Relaxed structures from a DFT study of these cases:
- a regular Si-Si bond with added H near the interface of SiO2 on Si(001) (model 2)
- a regular Si-Si bond near the interface of SiO2 on Si(001) (model 2)

They can include metastable forms and reference structures, such as a clean host or a free molecule. Learned potentials proposed many of the starting structures, and made any amorphous part.

A periodic cell (H7O84Si167, charge +1), relaxed in r2SCAN:
258
Lattice="12.1738 0 0 0 12.1738 0 0.0833 -0.0539 29.9199" pbc="T T T"
H 12.132 8.18 0.059
Si 9.072 6.951 0.209
Si 7.029 10.748 0.536
Si 4.11 5.246 0.668
O 7.855 7.936 0.662
Si 0.938 0.406 0.815
O 8.607 5.579 0.933
H 3.529 1.229 1.125
Si 10.065 3.008 1.088
O 3.865 6.797 1.058
Si 11.169 7.755 1.09
O 2.048 11.421 1.143
Si 4.914 1.759 1.219
Si 0.029 4.096 1.216
Si 10.913 11.642 1.255
Si 7.318 8.843 1.936
O 2.989 9.097 1.888
Si 6.151 0.052 2.209
Si 8.737 4.588 2.23
Si 1.137 2.333 2.295
Si 4.739 3.757 2.371
Si 3.543 7.647 2.413
Si 9.926 1.148 2.479
Si 12.057 6.065 2.462
Si 10.997 9.653 2.463
Si 2.517 10.562 2.453
Si 6.742 4.269 3.532
Si 5.591 7.996 3.503
Si 7.935 0.657 3.63
Si 9.035 9.184 3.616
Si 4.359 11.493 3.611
Si 2.96 3.001 3.678
Si 1.798 6.671 3.703
Si 10.277 5.454 3.82
Si 0.639 10.218 3.826
Si 11.652 1.808 3.872
Si 6.133 6.122 4.894
Si 3.682 1.159 4.972
Si 7.315 2.472 4.984
Si 2.395 4.833 5.049
Si 9.642 7.346 5.041
Si 4.941 9.709 5.011
Si 8.494 10.988 5.013
Si 0.053 12.101 5.125
Si 10.976 3.651 5.156
Si 1.226 8.426 5.167
Si 5.496 1.821 6.343
Si 4.295 5.475 6.306
Si 1.9 0.555 6.413
Si 9.116 3.026 6.422
Si 7.86 6.698 6.402
Si 11.504 7.882 6.429
Si 3.108 9.089 6.402
Si 6.707 10.351 6.399
Si 10.339 11.532 6.397
Si 0.622 4.263 6.484
Si 6.097 0.001 7.733
Si 4.894 3.652 7.706
Si 3.685 7.267 7.745
Si 9.741 1.183 7.755
Si 1.256 2.389 7.766
Si 8.505 4.867 7.759
Si 12.148 6.084 7.813
Si 7.283 8.525 7.766
Si 10.941 9.723 7.778
Si 2.488 10.914 7.774
Si 7.923 0.568 9.103
Si 11.588 1.761 9.11
Si 3.083 3.022 9.099
Si 6.695 4.244 9.122
Si 10.325 5.453 9.148
Si 1.837 6.711 9.119
Si 5.47 7.912 9.134
Si 9.111 9.117 9.122
Si 0.624 10.327 9.112
Si 4.297 11.564 9.121
Si 10.95 3.585 10.448
Si 2.472 4.862 10.43
Si 3.67 1.196 10.492
Si 7.282 2.372 10.45
Si 6.109 6.094 10.479
Si 9.732 7.311 10.481
Si 1.229 8.534 10.507
Si 4.873 9.75 10.495
Si 8.528 10.938 10.495
Si 12.197 12.123 10.515
Si 0.64 4.204 11.742
Si 9.12 2.923 11.787
Si 4.283 5.474 11.816
Si 11.54 7.938 11.85
Si 6.697 10.365 11.848
Si 1.863 0.553 11.877
Si 5.486 1.784 11.868
Si 7.926 6.734 11.853
Si 3.045 9.182 11.871
Si 10.364 11.491 11.879
Si 1.262 2.428 13.145
Si 8.473 4.786 13.051
Si 12.208 6.05 13.051
Si 3.696 7.329 13.137
Si 9.711 1.127 13.22
Si 4.907 3.652 13.178
Si 7.343 8.597 13.233
Si 10.978 9.711 13.346
Si 6.03 12.123 13.27
Si 2.432 10.938 13.357
Si 10.404 5.176 14.27
Si 1.821 6.721 14.382
Si 11.605 1.787 14.455
Si 3.09 3.027 14.512
Si 6.74 4.27 14.54
Si 5.508 7.965 14.523
Si 7.857 0.543 14.604
Si 9.089 9.265 14.727
H 9.81 6.587 14.756
Si 0.594 10.352 14.778
Si 4.264 11.501 14.76
Si 2.547 4.968 15.702
Si 10.993 3.564 15.85
Si 6.313 6.198 15.821
Si 7.388 2.457 15.865
Si 12.142 0.146 16.046
Si 3.665 1.276 15.981
Si 1.171 8.345 15.958
Si 9.305 7.328 16.085
Si 4.852 9.574 16.128
Si 8.451 11.046 16.198
O 7.851 6.639 16.46
Si 0.636 4.475 16.987
Si 4.208 6.023 17.053
Si 5.561 1.988 17.215
Si 9.321 2.605 17.22
Si 11.541 7.287 17.157
Si 10.094 0.289 17.287
Si 3.211 8.219 17.305
Si 1.796 0.9 17.368
O 12.126 5.844 17.631
Si 6.729 9.966 17.569
O 5.311 3.33 18.1
H 2.157 11.932 18.246
O 6.048 0.848 18.256
O 11.364 8.131 18.517
Si 1.464 2.979 18.551
O 9.117 3.392 18.664
Si 4.267 4.395 18.729
O 2.988 8.529 18.902
Si 6.009 11.618 19.046
O 2.891 3.596 19.068
O 9.886 10.168 19.198
O 8.86 7.828 19.347
Si 7.303 8.389 19.359
Si 10.471 11.66 19.446
O 6.262 7.136 19.513
Si 10.252 8.649 19.554
O 4.508 11.405 19.623
O 0.466 2.897 19.819
O 12.044 11.677 19.881
O 4.883 4.946 20.114
Si 8.889 3.218 20.269
O 7.048 11.698 20.289
O 7.879 1.984 20.508
Si 2.934 8.34 20.517
H 7.152 9.199 20.587
O 9.626 0.068 20.699
Si 5.384 6.376 20.674
O 2.311 0.042 20.812
O 10.302 2.882 20.97
O 8.236 4.512 20.991
O 4.072 7.279 20.999
O 1.437 7.918 20.951
O 10.963 8.635 20.987
Si 3.643 11.293 20.984
Si 8.096 0.479 21.06
Si 11.882 2.733 21.233
O 3.243 9.752 21.215
Si 0.74 12.091 21.202
Si 12.194 7.891 21.741
O 0.137 1.286 21.807
O 11.727 6.349 21.799
O 6.315 6.016 21.953
O 4.552 11.746 22.228
O 0.127 3.832 22.316
Si 7.338 4.8 22.329
O 0.661 10.941 22.304
H 7.901 0.374 22.506
O 6.581 3.427 22.761
Si 12.019 5.276 22.962
O 0.103 8.606 23.198
O 8.253 5.234 23.596
Si 12.222 10.186 23.58
O 1.164 5.785 23.718
Si 4.595 0.02 23.778
O 4.962 1.585 23.766
O 10.714 10.741 23.791
O 10.821 5.304 24.024
Si 6.115 2.646 24.109
O 3.136 11.912 24.42
Si 9.433 4.789 24.624
O 5.71 11.399 24.618
O 9.554 3.174 24.723
O 7.338 1.848 24.826
O 8.207 10.646 24.765
O 0.968 10.474 24.884
O 3.247 5.214 25.017
O 5.617 6.354 24.964
O 6.326 8.881 24.95
Si 9.728 11.095 25.028
O 5.505 3.747 25.108
O 9.674 0.538 25.229
Si 1.663 5.401 25.193
Si 6.728 10.394 25.345
Si 8.842 1.914 25.441
Si 4.752 5.101 25.513
Si 2.391 10.971 25.497
O 0.981 3.975 25.605
Si 6.057 7.605 25.887
O 3.325 9.707 25.88
O 9.213 5.454 26.085
O 1.289 6.619 26.197
O 10.306 10.176 26.224
O 2.921 2.451 26.551
O 7.393 7.252 26.725
O 0.457 1.553 26.814
Si 1.386 2.906 26.763
O 4.868 7.911 26.938
O 2.154 11.748 26.89
O 8.774 2.232 27.021
O 6.673 10.543 26.976
O 4.732 5.168 27.13
H 3.631 2.646 27.173
Si 8.285 6.027 27.28
Si 3.738 8.998 27.288
O 12.022 8.5 27.495
Si 1.098 7.431 27.588
Si 11.13 9.871 27.57
Si 0.904 0.229 27.671
O 7.31 4.818 27.766
O 2.431 8.299 27.93
O 12.005 11.209 27.852
O 5.437 2.92 28.082
O 1.151 3.69 28.142
Si 5.777 4.513 28.159
O 5.508 0.298 28.264
O 4.419 10.059 28.32
Si 5.834 10.87 28.353
O 9.284 0.149 28.493
Si 8.879 1.719 28.534
O 9.162 6.592 28.524
O 0.927 6.278 28.733
O 10.006 9.781 28.761
Si 5.868 1.677 29.04
O 1.274 0.743 29.167
O 7.462 1.821 29.299
Si 1.318 4.786 29.294
O 9.884 2.643 29.399
O 5.501 5.123 29.622
Si 9.395 11.09 29.579
O 2.887 4.716 29.754

A periodic cell (H7O84Si167, charge -1), relaxed in r2SCAN:
258
Lattice="12.1738 0 0 0 12.1738 0 0.0833 -0.0539 29.9199" pbc="T T T"
H 12.121 8.177 0.051
Si 9.07 6.949 0.203
Si 7.037 10.751 0.537
Si 4.111 5.246 0.661
O 7.852 7.934 0.652
Si 0.938 0.414 0.82
O 8.604 5.574 0.919
O 3.858 6.797 1.049
H 3.531 1.235 1.097
Si 10.066 3.011 1.092
Si 11.164 7.755 1.089
O 2.046 11.423 1.136
Si 4.917 1.762 1.21
Si 0.029 4.099 1.217
Si 10.913 11.647 1.257
Si 7.318 8.841 1.934
O 2.985 9.1 1.876
Si 6.147 0.055 2.208
Si 8.735 4.592 2.227
Si 1.135 2.337 2.301
Si 4.739 3.758 2.365
Si 3.539 7.65 2.408
Si 2.513 10.564 2.45
Si 9.921 1.151 2.48
Si 12.054 6.068 2.462
Si 10.993 9.656 2.461
Si 6.74 4.273 3.532
Si 5.587 8.001 3.499
Si 7.928 0.663 3.632
Si 9.03 9.188 3.617
Si 4.351 11.498 3.611
Si 2.96 3.006 3.68
Si 1.796 6.676 3.7
Si 10.271 5.457 3.818
Si 0.636 10.222 3.824
Si 11.646 1.812 3.876
Si 6.128 6.127 4.893
Si 3.677 1.164 4.977
Si 7.307 2.477 4.99
Si 2.39 4.839 5.05
Si 9.634 7.348 5.041
Si 4.937 9.714 5.011
Si 8.487 10.994 5.014
Si 0.047 12.105 5.129
Si 10.966 3.653 5.16
Si 1.217 8.427 5.164
Si 4.29 5.479 6.307
Si 1.891 0.563 6.42
Si 5.487 1.828 6.352
Si 9.106 3.03 6.432
Si 7.853 6.703 6.405
Si 11.495 7.885 6.43
Si 3.1 9.089 6.396
Si 6.701 10.36 6.404
Si 10.33 11.541 6.401
Si 0.613 4.27 6.483
Si 6.095 0.01 7.745
Si 4.883 3.658 7.716
Si 3.678 7.271 7.744
Si 9.733 1.188 7.77
Si 1.242 2.4 7.773
Si 8.494 4.872 7.769
Si 12.136 6.087 7.816
Si 7.273 8.531 7.769
Si 10.925 9.727 7.775
Si 2.481 10.913 7.768
Si 7.918 0.576 9.129
Si 11.575 1.788 9.128
Si 3.066 3.035 9.11
Si 6.684 4.248 9.134
Si 1.828 6.715 9.114
Si 5.462 7.913 9.136
Si 9.1 9.12 9.128
Si 0.609 10.334 9.099
Si 4.29 11.555 9.119
Si 10.313 5.462 9.158
Si 2.443 4.875 10.446
Si 3.661 1.189 10.476
Si 7.289 2.388 10.477
Si 10.928 3.608 10.485
Si 6.094 6.098 10.486
Si 9.714 7.317 10.491
Si 1.214 8.542 10.49
Si 4.872 9.748 10.504
Si 8.515 10.932 10.515
Si 12.188 12.133 10.502
Si 5.475 1.76 11.848
Si 0.607 4.261 11.783
Si 4.262 5.48 11.819
Si 11.537 7.948 11.839
Si 1.853 0.56 11.863
Si 9.096 2.988 11.854
Si 7.908 6.728 11.864
Si 3.026 9.182 11.853
Si 6.699 10.322 11.886
Si 10.363 11.516 11.873
Si 1.241 2.437 13.122
Si 4.908 3.626 13.137
Si 12.119 6.085 13.117
Si 3.681 7.348 13.137
Si 9.706 1.147 13.222
Si 8.458 4.849 13.15
Si 7.347 8.548 13.286
Si 10.985 9.732 13.312
Si 2.44 10.946 13.341
Si 6.037 12.11 13.266
Si 1.788 6.755 14.38
Si 11.594 1.828 14.456
Si 3.089 3.006 14.459
Si 6.65 4.312 14.545
Si 10.28 5.456 14.463
Si 5.502 7.846 14.549
Si 7.863 0.524 14.61
Si 9.176 9.161 14.722
Si 0.61 10.362 14.757
Si 4.284 11.467 14.758
Si 2.44 4.917 15.627
Si 7.361 2.471 15.827
Si 10.926 3.627 15.789
Si 3.671 1.261 15.945
Si 9.819 7.222 15.935
Si 12.154 0.162 16
Si 6.117 6.104 15.952
Si 1.319 8.431 15.997
Si 4.942 9.532 16.111
Si 8.519 10.991 16.159
Si 0.596 4.443 16.931
H 7.885 6.543 16.919
Si 4.025 5.954 16.983
Si 10.105 0.317 17.228
Si 5.555 1.984 17.19
Si 9.307 2.62 17.166
O 8.824 6.816 17.18
Si 11.778 7.35 17.179
Si 1.806 0.882 17.33
Si 3.305 8.234 17.288
Si 6.812 9.934 17.546
O 0.157 5.874 17.626
O 5.264 3.301 18.097
O 6.056 0.84 18.229
H 2.169 11.909 18.204
Si 1.451 2.96 18.489
O 11.35 7.957 18.623
O 9.132 3.348 18.654
Si 4.213 4.387 18.69
O 3.05 8.547 18.895
O 10.09 10.176 19.045
Si 6.049 11.596 18.989
O 2.854 3.568 19.079
Si 7.291 8.419 19.419
Si 10.551 11.689 19.368
O 6.348 7.076 19.501
Si 10.316 8.685 19.599
O 4.556 11.39 19.609
O 0.423 2.877 19.747
O 8.851 8.026 19.741
O 12.111 11.766 19.864
O 4.852 4.951 20.071
Si 8.908 3.186 20.248
O 7.086 11.677 20.242
O 7.908 1.951 20.523
Si 3.001 8.35 20.499
O 9.669 0.014 20.642
Si 5.417 6.354 20.627
H 6.832 9.225 20.576
O 2.373 0.073 20.818
Si 8.146 0.431 21.016
O 10.308 2.861 20.988
O 8.255 4.483 20.977
O 4.149 7.308 20.99
O 1.52 7.899 20.971
O 11.106 8.81 21.003
Si 3.691 11.298 20.962
Si 0.795 -0.019 21.19
Si 11.9 2.762 21.186
O 3.266 9.768 21.216
Si 0.097 7.967 21.737
O 0.215 1.354 21.816
O 11.712 6.453 21.816
O 6.31 5.967 21.936
O 0.143 3.916 22.221
O 4.595 11.741 22.224
Si 7.353 4.777 22.299
O 0.695 11.02 22.314
H 7.967 0.295 22.465
O 6.61 3.4 22.753
Si 12.018 5.327 22.918
O 0.208 8.659 23.212
O 8.255 5.22 23.581
Si 0.089 10.237 23.569
O 1.161 5.801 23.708
Si 4.622 0.019 23.765
O 4.976 1.586 23.774
O 10.738 10.75 23.786
O 10.828 5.3 23.997
Si 6.135 2.644 24.1
O 3.167 11.924 24.423
Si 9.441 4.789 24.599
O 5.733 11.407 24.625
O 9.57 3.175 24.719
O 7.349 1.85 24.84
O 8.229 10.641 24.767
O 6.338 8.886 24.946
O 0.974 10.541 24.901
O 3.249 5.21 25.002
O 5.614 6.363 24.951
Si 9.75 11.098 25.017
O 5.518 3.754 25.091
O 9.688 0.539 25.23
Si 1.663 5.404 25.174
Si 6.748 10.397 25.343
Si 8.857 1.917 25.437
Si 4.756 5.103 25.493
Si 2.41 10.999 25.501
O 0.985 3.977 25.592
Si 6.062 7.608 25.875
O 3.326 9.718 25.881
O 9.22 5.455 26.065
O 1.3 6.615 26.195
O 10.325 10.183 26.22
O 2.928 2.472 26.556
O 7.397 7.248 26.712
O 0.471 1.557 26.81
Si 1.389 2.918 26.758
O 4.875 7.918 26.929
O 2.188 11.772 26.903
O 8.799 2.24 27.018
O 6.691 10.54 26.976
O 4.736 5.169 27.111
H 3.639 2.663 27.178
Si 8.292 6.023 27.263
Si 3.747 9.005 27.282
O 12.037 8.504 27.488
Si 1.11 7.432 27.583
Si 11.148 9.878 27.565
Si 0.923 0.238 27.673
O 7.312 4.816 27.75
O 12.031 11.211 27.845
O 2.443 8.299 27.925
O 5.438 2.923 28.072
O 1.139 3.704 28.132
Si 5.777 4.516 28.145
O 5.522 0.299 28.255
O 4.433 10.062 28.315
Si 5.851 10.872 28.352
O 9.291 0.154 28.489
Si 8.891 1.725 28.53
O 9.162 6.589 28.514
O 0.935 6.285 28.732
O 10.022 9.791 28.754
Si 5.874 1.68 29.034
O 1.275 0.757 29.17
O 7.468 1.831 29.285
Si 1.317 4.789 29.295
O 9.891 2.648 29.399
O 5.498 5.131 29.604
Si 9.404 11.095 29.578
O 2.891 4.713 29.738

A periodic cell (H7O84Si167, charge -1), relaxed in r2SCAN:
258
Lattice="12.1738 0 0 0 12.1738 0 0.0833 -0.0539 29.9199" pbc="T T T"
H 12.122 8.18 0.05
Si 9.071 6.95 0.203
Si 7.037 10.75 0.538
Si 4.11 5.246 0.66
O 7.854 7.934 0.654
Si 0.938 0.414 0.819
O 8.606 5.574 0.918
O 3.857 6.796 1.047
H 3.532 1.233 1.1
Si 10.065 3.011 1.093
Si 11.165 7.756 1.088
O 2.046 11.423 1.136
Si 4.917 1.761 1.213
Si 0.029 4.099 1.217
Si 10.913 11.647 1.258
Si 7.319 8.841 1.936
O 2.986 9.1 1.875
Si 6.149 0.054 2.21
Si 8.736 4.593 2.228
Si 1.136 2.337 2.3
Si 4.739 3.758 2.365
Si 3.539 7.649 2.407
Si 2.514 10.564 2.449
Si 9.921 1.152 2.481
Si 12.056 6.069 2.46
Si 10.994 9.656 2.462
Si 6.74 4.273 3.532
Si 5.587 7.998 3.498
Si 7.929 0.662 3.636
Si 9.032 9.188 3.617
Si 4.353 11.495 3.612
Si 2.961 3.005 3.68
Si 1.797 6.676 3.7
Si 10.273 5.46 3.818
Si 0.638 10.223 3.824
Si 11.647 1.813 3.876
Si 6.129 6.125 4.894
Si 3.678 1.162 4.976
Si 7.306 2.478 4.992
Si 2.391 4.839 5.049
Si 9.637 7.35 5.043
Si 4.938 9.711 5.011
Si 8.491 10.993 5.017
Si 0.049 12.105 5.128
Si 10.969 3.657 5.158
Si 1.22 8.428 5.164
Si 4.29 5.478 6.308
Si 1.894 0.561 6.42
Si 5.484 1.829 6.354
Si 9.11 3.034 6.429
Si 7.855 6.702 6.404
Si 11.499 7.887 6.431
Si 3.101 9.088 6.398
Si 6.703 10.356 6.403
Si 10.336 11.539 6.404
Si 0.616 4.271 6.484
Si 6.095 0.007 7.738
Si 4.876 3.659 7.722
Si 3.678 7.269 7.747
Si 9.74 1.193 7.765
Si 1.248 2.4 7.771
Si 8.497 4.873 7.769
Si 12.138 6.089 7.817
Si 7.278 8.528 7.77
Si 10.934 9.726 7.781
Si 2.479 10.91 7.77
Si 7.922 0.578 9.111
Si 11.586 1.785 9.124
Si 3.058 3.042 9.123
Si 6.683 4.248 9.13
Si 1.828 6.715 9.121
Si 5.463 7.912 9.135
Si 9.108 9.114 9.129
Si 0.617 10.327 9.115
Si 4.289 11.558 9.114
Si 10.316 5.462 9.159
Si 3.66 1.189 10.477
Si 7.294 2.385 10.463
Si 10.943 3.605 10.476
Si 2.42 4.879 10.469
Si 6.096 6.098 10.485
Si 9.724 7.314 10.5
Si 1.217 8.53 10.511
Si 4.872 9.751 10.497
Si 8.529 10.94 10.495
Si 12.196 12.134 10.508
Si 5.481 1.763 11.838
Si 9.112 2.972 11.823
Si 0.579 4.28 11.823
Si 4.258 5.484 11.816
Si 1.859 0.563 11.876
Si 7.91 6.719 11.862
Si 11.544 7.929 11.868
Si 3.039 9.183 11.865
Si 6.704 10.349 11.851
Si 10.37 11.503 11.87
Si 1.238 2.442 13.131
Si 4.883 3.621 13.125
Si 8.507 4.827 13.118
Si 9.71 1.136 13.203
Si 12.057 6.078 13.203
Si 3.664 7.336 13.152
Si 7.372 8.589 13.237
Si 10.986 9.722 13.32
Si 6.043 12.117 13.259
Si 2.437 10.941 13.356
Si 11.59 1.806 14.444
Si 1.772 6.756 14.406
Si 3.083 3.022 14.476
Si 6.698 4.226 14.468
Si 5.515 7.94 14.502
Si 7.874 0.517 14.598
Si 10.177 5.522 14.578
Si 9.174 9.149 14.714
Si 0.611 10.337 14.774
Si 4.288 11.484 14.754
Si 10.95 3.629 15.745
Si 2.541 4.965 15.659
Si 7.397 2.45 15.831
Si 6.287 6.125 15.765
Si 3.679 1.275 15.948
Si 12.155 0.148 15.997
Si 1.205 8.376 16.038
Si 9.309 7.261 16.148
Si 4.913 9.554 16.127
Si 8.513 10.984 16.139
O 7.79 6.446 16.365
Si 0.621 4.454 16.905
Si 4.198 6.014 17.008
Si 10.106 0.297 17.226
Si 5.575 1.989 17.187
Si 9.357 2.616 17.16
Si 11.526 7.281 17.159
Si 1.806 0.89 17.325
H 8.937 8.139 17.339
Si 3.261 8.231 17.287
O 12.212 5.839 17.568
Si 6.801 9.946 17.555
O 5.316 3.328 18.077
H 2.175 11.925 18.206
O 6.044 0.859 18.25
Si 1.465 2.979 18.472
O 9.143 3.369 18.634
Si 4.257 4.395 18.682
O 11.279 7.871 18.665
O 3.054 8.534 18.901
O 2.887 3.586 19.025
Si 6.042 11.605 18.994
O 10.069 10.149 19.053
Si 7.23 8.434 19.438
Si 10.544 11.661 19.363
O 6.298 7.078 19.491
Si 10.264 8.656 19.614
O 4.551 11.385 19.613
O 0.469 2.912 19.756
O 8.784 8.014 19.779
O 12.105 11.74 19.856
O 4.856 4.93 20.091
Si 8.92 3.192 20.228
O 7.08 11.682 20.247
O 7.924 1.953 20.496
Si 2.985 8.34 20.505
O 9.669 0.003 20.637
Si 5.398 6.347 20.639
H 6.761 9.22 20.606
O 2.367 0.057 20.815
Si 8.151 0.437 21.007
O 10.325 2.865 20.955
O 8.263 4.482 20.967
O 4.116 7.28 21.007
O 1.492 7.912 20.962
O 11.058 8.791 21.018
Si 3.686 11.287 20.966
Si 0.788 -0.034 21.18
Si 11.914 2.765 21.176
O 3.269 9.755 21.221
Si 0.071 7.962 21.733
O 0.212 1.347 21.792
O 11.709 6.439 21.815
O 6.318 5.971 21.932
O 0.138 3.902 22.238
O 4.589 11.734 22.227
Si 7.36 4.776 22.29
O 0.685 11.013 22.31
H 7.973 0.321 22.458
O 6.615 3.399 22.743
Si 12.019 5.321 22.923
O 0.192 8.653 23.21
O 8.262 5.217 23.573
Si 0.081 10.231 23.567
O 1.165 5.798 23.707
Si 4.62 0.018 23.766
O 4.979 1.585 23.766
O 10.734 10.751 23.788
O 10.832 5.302 24.007
Si 6.137 2.644 24.092
O 3.165 11.927 24.425
Si 9.443 4.789 24.6
O 5.729 11.409 24.629
O 9.572 3.175 24.722
O 7.35 1.851 24.835
O 8.225 10.644 24.768
O 5.616 6.364 24.95
O 6.337 8.887 24.948
O 0.973 10.535 24.895
O 3.251 5.212 25.002
Si 9.747 11.098 25.019
O 5.52 3.755 25.081
O 9.687 0.539 25.233
Si 1.666 5.404 25.174
Si 6.745 10.398 25.345
Si 8.856 1.918 25.437
Si 4.758 5.102 25.49
Si 2.407 10.997 25.499
O 0.988 3.977 25.593
Si 6.06 7.609 25.876
O 3.325 9.718 25.879
O 9.214 5.457 26.064
O 1.301 6.616 26.193
O 10.321 10.181 26.221
O 2.928 2.468 26.561
O 7.393 7.249 26.717
O 0.469 1.556 26.809
Si 1.389 2.916 26.759
O 4.87 7.915 26.927
O 2.183 11.768 26.901
O 8.793 2.239 27.019
O 6.69 10.54 26.978
O 4.74 5.165 27.108
H 3.637 2.668 27.182
Si 8.29 6.024 27.265
Si 3.744 9.005 27.281
O 12.034 8.503 27.488
Si 1.108 7.431 27.582
Si 11.145 9.877 27.565
Si 0.92 0.237 27.672
O 7.314 4.816 27.754
O 12.027 11.21 27.845
O 2.44 8.3 27.925
O 5.44 2.921 28.073
O 1.136 3.701 28.133
Si 5.779 4.514 28.146
O 5.52 0.298 28.256
O 4.431 10.061 28.314
Si 5.849 10.871 28.354
O 9.291 0.153 28.489
Si 8.889 1.724 28.531
O 9.163 6.59 28.513
O 0.933 6.284 28.73
O 10.021 9.79 28.756
Si 5.873 1.679 29.037
O 1.274 0.755 29.169
O 7.468 1.828 29.288
Si 1.315 4.788 29.294
O 9.89 2.648 29.399
O 5.496 5.13 29.604
Si 9.403 11.095 29.58
O 2.89 4.712 29.737
